Relaxed structures from a DFT study of the reaction GaCH3(g) + H* → GaH(CH3)* (insertion in a surface bond) at a surface P atom on H-covered In0.5Ga0.5P(001)-2×2

They can include metastable forms and reference structures, such as a clean host or a free molecule. Learned potentials proposed many of the starting structures, and made any amorphous part.

A slab (CGa13H19In12P32), relaxed in r2SCAN+rVV10 with the first 28 atoms held:
77
Lattice="11.3226 0 0 0 11.3226 0 0 0 27.5" pbc="T T F"
H 0.646 0.646 6
H 6.308 0.646 6
H 2.184 2.184 6
H 7.846 2.184 6
H 5.015 5.015 6
H 10.676 5.015 6
H 0.646 6.308 6
H 6.308 6.308 6
H 2.184 7.846 6
H 7.846 7.846 6
H 5.015 10.676 6
H 10.676 10.676 6
P 1.415 1.415 6.929
P 7.077 1.415 6.929
P 4.246 4.246 6.929
P 9.907 4.246 6.929
P 1.415 7.077 6.929
P 7.077 7.077 6.929
P 4.246 9.907 6.929
P 9.907 9.907 6.929
Ga 2.831 0 8.344
In 8.492 0 8.344
Ga 0 2.831 8.344
Ga 5.661 2.831 8.344
In 2.831 5.661 8.344
Ga 8.492 5.661 8.344
In 0 8.492 8.344
In 5.661 8.492 8.344
P 7.229 4.11 9.649
P 4.236 1.458 9.669
P 1.409 4.129 9.732
P 9.936 1.555 9.799
P 9.799 7.074 9.773
P 4.16 7.176 9.821
P 7.114 9.904 9.85
P 1.48 10.016 9.773
Ga 0.036 0.1 11.002
Ga 2.854 2.813 11.016
In 5.752 5.645 11.008
Ga 8.561 8.585 11.086
In 5.693 0.085 11.339
Ga 8.55 2.882 11.26
In 0.011 5.626 11.26
In 2.867 8.633 11.431
P 1.492 1.403 12.299
P 4.216 4.182 12.349
P 9.932 10.047 12.299
P 7.155 7.235 12.364
P 7.179 1.591 12.816
P 9.851 4.208 12.751
P 1.496 7.007 12.882
P 4.388 9.923 13
Ga 8.729 0.004 13.908
Ga 5.465 2.976 13.929
Ga 3.155 5.588 13.925
In 0.102 2.664 14.021
Ga 5.843 8.302 13.98
In 11.145 8.613 14.012
In 2.852 0.29 14.14
In 8.473 5.884 14.051
P 6.309 4.94 15.087
P 7.713 9.427 15.053
P 2.264 3.68 15.161
P 4.821 6.583 15.292
P 0.67 10.711 15.288
P 10.339 0.866 15.461
P 3.877 2.159 15.507
P 9.302 7.704 15.578
H 7.348 9.867 16.349
H 6.531 4.566 16.432
Ga 11.287 6.407 16.363
H 1.982 4.06 16.496
H 0.899 10.361 16.639
H 1.968 7.999 16.79
C 1.381 7.335 17.432
H 2.073 6.615 17.874
H 0.933 7.932 18.23

A slab (CGa13H19In12P32), relaxed in r2SCAN+rVV10 with the first 28 atoms held:
77
Lattice="11.3226 0 0 0 11.3226 0 0 0 27.5" pbc="T T F"
H 0.646 0.646 6
H 6.308 0.646 6
H 2.184 2.184 6
H 7.846 2.184 6
H 5.015 5.015 6
H 10.676 5.015 6
H 0.646 6.308 6
H 6.308 6.308 6
H 2.184 7.846 6
H 7.846 7.846 6
H 5.015 10.676 6
H 10.676 10.676 6
P 1.415 1.415 6.929
P 7.077 1.415 6.929
P 4.246 4.246 6.929
P 9.907 4.246 6.929
P 1.415 7.077 6.929
P 7.077 7.077 6.929
P 4.246 9.907 6.929
P 9.907 9.907 6.929
Ga 2.831 0 8.344
In 8.492 0 8.344
Ga 0 2.831 8.344
Ga 5.661 2.831 8.344
In 2.831 5.661 8.344
Ga 8.492 5.661 8.344
In 0 8.492 8.344
In 5.661 8.492 8.344
P 4.233 1.459 9.66
P 1.407 4.128 9.737
P 7.233 4.106 9.651
P 9.935 1.563 9.811
P 9.797 7.073 9.767
P 4.151 7.182 9.825
P 7.119 9.901 9.847
P 1.476 10.017 9.766
Ga 0.043 0.105 11.004
Ga 2.849 2.8 11.017
In 5.743 5.637 10.992
Ga 8.576 8.592 11.083
In 5.689 0.087 11.318
Ga 8.549 2.891 11.286
In 0.001 5.629 11.26
In 2.842 8.634 11.436
P 1.529 1.364 12.309
P 4.222 4.166 12.338
P 7.158 7.227 12.338
P 9.968 10.029 12.297
P 7.173 1.573 12.819
P 9.844 4.242 12.788
P 1.458 7.021 12.894
P 4.377 9.939 12.975
Ga 5.459 2.965 13.937
Ga 3.097 5.56 13.873
Ga 5.829 8.319 13.908
Ga 8.745 11.308 13.871
In 0.096 2.626 13.976
In 8.478 5.972 14.086
In 11.115 8.61 14.098
In 2.861 0.258 14.225
P 7.714 9.375 15.026
P 2.239 3.681 15.139
P 6.332 4.922 15.074
P 4.825 6.554 15.195
P 0.658 10.73 15.318
P 10.307 0.871 15.445
P 3.861 2.188 15.529
P 9.232 7.847 15.646
H 3.162 9.008 15.954
H 7.331 9.86 16.301
H 4.439 10.22 16.259
H 6.499 4.613 16.445
H 1.948 4.111 16.456
C 3.887 9.374 16.689
H 0.879 10.411 16.676
Ga 5.299 7.972 17.337
H 3.351 9.748 17.566

A slab (CGa13H19In12P32), relaxed in r2SCAN+rVV10 with the first 28 atoms held:
77
Lattice="11.3226 0 0 0 11.3226 0 0 0 27.5" pbc="T T F"
H 0.646 0.646 6
H 6.308 0.646 6
H 2.184 2.184 6
H 7.846 2.184 6
H 5.015 5.015 6
H 10.676 5.015 6
H 0.646 6.308 6
H 6.308 6.308 6
H 2.184 7.846 6
H 7.846 7.846 6
H 5.015 10.676 6
H 10.676 10.676 6
P 1.415 1.415 6.929
P 7.077 1.415 6.929
P 4.246 4.246 6.929
P 9.907 4.246 6.929
P 1.415 7.077 6.929
P 7.077 7.077 6.929
P 4.246 9.907 6.929
P 9.907 9.907 6.929
Ga 2.831 0 8.344
In 8.492 0 8.344
Ga 0 2.831 8.344
Ga 5.661 2.831 8.344
In 2.831 5.661 8.344
Ga 8.492 5.661 8.344
In 0 8.492 8.344
In 5.661 8.492 8.344
P 4.235 1.457 9.668
P 1.409 4.127 9.731
P 7.234 4.105 9.651
P 9.933 1.562 9.803
P 9.799 7.071 9.772
P 4.154 7.179 9.82
P 7.118 9.902 9.848
P 1.477 10.019 9.771
Ga 0.035 0.107 11
Ga 2.849 2.807 11.018
In 5.739 5.632 10.992
Ga 8.569 8.588 11.084
In 5.695 0.083 11.332
Ga 8.555 2.888 11.28
In 0.007 5.62 11.258
In 2.849 8.628 11.433
P 1.479 1.413 12.305
P 4.219 4.168 12.343
P 7.134 7.239 12.337
P 9.959 10.03 12.295
P 7.189 1.575 12.823
P 9.851 4.229 12.783
P 1.49 6.991 12.884
P 4.378 9.925 12.987
Ga 5.473 2.971 13.927
Ga 3.148 5.566 13.918
Ga 5.801 8.28 13.948
Ga 8.758 11.31 13.888
In 8.45 5.934 14.043
In 11.162 8.595 14.04
In 2.855 0.297 14.133
In 0.097 2.663 14.057
P 7.679 9.399 15.021
P 6.3 4.945 15.091
P 2.271 3.67 15.167
P 4.8 6.578 15.285
P 0.695 10.698 15.286
P 10.343 0.833 15.47
P 3.887 2.156 15.507
P 9.217 7.865 15.552
H 10.952 5.447 16.079
H 9.764 4.126 16.219
H 7.318 9.828 16.322
H 6.495 4.561 16.439
H 1.989 4.071 16.493
H 0.931 10.354 16.638
C 10.205 4.988 16.736
Ga 8.683 6.224 17.498
H 10.724 4.587 17.613
